Relaxed structures from a DFT study of Re on Ru's site at the coherent twin boundary on (111) in Ru (Fm-3m)

They can include metastable forms and reference structures, such as a clean host or a free molecule. Learned potentials proposed many of the starting structures, and made any amorphous part.

A guest at one site (ReRu191), relaxed in r2SCAN:
192
Lattice="8.0305 -4.6364 0 0 9.2729 0 0 0 34.8831" pbc="T T T"
Ru 4.015 -2.318 0.041
Ru 6.693 -2.32 0.041
Re 0 0 0.041
Ru 2.675 0 0.041
Ru 5.354 0 0.041
Ru 1.337 2.316 0.041
Ru 4.015 2.318 0.041
Ru 6.693 2.32 0.041
Ru 0 4.636 0.041
Ru 2.677 4.636 0.041
Ru 5.356 4.636 0.041
Ru 1.337 6.956 0.041
Ru 5.353 -3.091 2.235
Ru 1.337 -0.772 2.234
Ru 4.017 -0.774 2.233
Ru 6.693 -0.771 2.233
Ru 0 1.544 2.234
Ru 2.678 1.546 2.235
Ru 5.352 1.545 2.233
Ru 1.338 3.866 2.233
Ru 4.014 3.862 2.233
Ru 6.694 3.865 2.234
Ru 0 6.181 2.235
Ru 2.679 6.181 2.233
Ru 6.693 -3.864 4.403
Ru 2.681 -1.548 4.404
Ru 5.355 -1.546 4.4
Ru 1.338 0.772 4.403
Ru 4.014 0.772 4.4
Ru 6.692 0.774 4.4
Ru 0 3.095 4.404
Ru 2.676 3.09 4.4
Ru 5.35 3.089 4.404
Ru 1.339 5.411 4.4
Ru 4.016 5.408 4.4
Ru 0 7.728 4.403
Ru 4.013 -2.317 6.623
Ru 6.692 -2.318 6.627
Ru 0 0 6.626
Ru 2.677 0 6.627
Ru 5.354 0 6.627
Ru 1.339 2.319 6.627
Ru 4.018 2.32 6.623
Ru 6.692 2.318 6.627
Ru 0 4.634 6.623
Ru 2.677 4.636 6.627
Ru 5.353 4.636 6.627
Ru 1.339 6.954 6.627
Ru 5.354 -3.091 8.765
Ru 1.338 -0.773 8.764
Ru 4.016 -0.773 8.763
Ru 6.692 -0.773 8.763
Ru 0 1.546 8.764
Ru 2.677 1.545 8.765
Ru 5.354 1.545 8.763
Ru 1.339 3.864 8.763
Ru 4.015 3.864 8.763
Ru 6.692 3.864 8.764
Ru 0 6.182 8.765
Ru 2.677 6.182 8.763
Ru 4.015 -2.318 10.9
Ru 6.692 -2.318 10.901
Ru 0 0 10.901
Ru 2.677 0 10.901
Ru 5.354 0 10.901
Ru 1.339 2.318 10.901
Ru 4.015 2.318 10.9
Ru 6.692 2.318 10.901
Ru 0 4.636 10.9
Ru 2.677 4.636 10.901
Ru 5.354 4.637 10.901
Ru 1.338 6.955 10.901
Ru 6.692 -3.864 13.126
Ru 2.677 -1.545 13.127
Ru 5.353 -1.545 13.126
Ru 1.338 0.773 13.126
Ru 4.016 0.773 13.126
Ru 6.692 0.772 13.126
Ru 0 3.091 13.127
Ru 2.677 3.091 13.126
Ru 5.354 3.091 13.127
Ru 1.338 5.409 13.126
Ru 4.015 5.409 13.126
Ru 0 7.728 13.126
Ru 5.354 -3.091 15.292
Ru 1.339 -0.773 15.292
Ru 4.015 -0.773 15.292
Ru 6.692 -0.773 15.292
Ru 0 1.546 15.292
Ru 2.677 1.546 15.292
Ru 5.354 1.546 15.292
Ru 1.338 3.864 15.292
Ru 4.015 3.864 15.292
Ru 6.692 3.864 15.292
Ru 0 6.182 15.292
Ru 2.677 6.182 15.292
Ru 4.015 -2.318 17.482
Ru 6.692 -2.318 17.482
Ru 0 0 17.482
Ru 2.677 0 17.482
Ru 5.354 0 17.482
Ru 1.338 2.318 17.482
Ru 4.015 2.318 17.482
Ru 6.692 2.318 17.482
Ru 0 4.636 17.482
Ru 2.677 4.636 17.482
Ru 5.354 4.636 17.482
Ru 1.338 6.955 17.482
Ru 6.692 -3.864 19.673
Ru 2.677 -1.546 19.673
Ru 5.354 -1.546 19.673
Ru 1.339 0.773 19.673
Ru 4.015 0.773 19.673
Ru 6.692 0.773 19.673
Ru 0 3.091 19.673
Ru 2.677 3.091 19.673
Ru 5.354 3.091 19.673
Ru 1.338 5.409 19.673
Ru 4.015 5.409 19.673
Ru 0 7.727 19.673
Ru 5.354 -3.091 21.838
Ru 1.338 -0.773 21.839
Ru 4.016 -0.773 21.839
Ru 6.692 -0.772 21.839
Ru 0 1.545 21.839
Ru 2.677 1.545 21.838
Ru 5.353 1.545 21.839
Ru 1.338 3.864 21.839
Ru 4.015 3.864 21.839
Ru 6.692 3.864 21.839
Ru 0 6.182 21.838
Ru 2.677 6.182 21.839
Ru 4.015 -2.318 24.064
Ru 6.692 -2.318 24.064
Ru 0 0 24.063
Ru 2.677 0 24.064
Ru 5.354 0 24.064
Ru 1.338 2.318 24.064
Ru 4.015 2.318 24.064
Ru 6.692 2.318 24.064
Ru 0 4.636 24.064
Ru 2.677 4.636 24.064
Ru 5.354 4.636 24.064
Ru 1.339 6.955 24.064
Ru 6.692 -3.864 26.201
Ru 2.677 -1.545 26.2
Ru 5.354 -1.545 26.202
Ru 1.338 0.773 26.201
Ru 4.016 0.773 26.202
Ru 6.692 0.773 26.202
Ru 0 3.091 26.2
Ru 2.677 3.091 26.202
Ru 5.354 3.091 26.2
Ru 1.339 5.409 26.202
Ru 4.015 5.409 26.202
Ru 0 7.727 26.201
Ru 4.018 -2.32 28.342
Ru 6.692 -2.318 28.338
Ru 0 0 28.338
Ru 2.677 0 28.338
Ru 5.354 0 28.338
Ru 1.339 2.319 28.338
Ru 4.013 2.317 28.342
Ru 6.692 2.318 28.338
Ru 0 4.639 28.342
Ru 2.677 4.636 28.338
Ru 5.353 4.636 28.338
Ru 1.339 6.954 28.338
Ru 5.35 -3.089 30.56
Ru 1.338 -0.772 30.562
Ru 4.014 -0.772 30.565
Ru 6.692 -0.774 30.565
Ru 0 1.545 30.562
Ru 2.681 1.548 30.56
Ru 5.355 1.546 30.565
Ru 1.339 3.862 30.565
Ru 4.016 3.864 30.565
Ru 6.693 3.864 30.562
Ru 0 6.178 30.56
Ru 2.676 6.183 30.565
Ru 6.694 -3.865 32.731
Ru 2.678 -1.546 32.73
Ru 5.352 -1.545 32.731
Ru 1.337 0.772 32.731
Ru 4.017 0.774 32.731
Ru 6.693 0.771 32.731
Ru 0 3.092 32.73
Ru 2.679 3.091 32.731
Ru 5.353 3.091 32.73
Ru 1.338 5.407 32.731
Ru 4.014 5.411 32.731
Ru 0 7.729 32.731
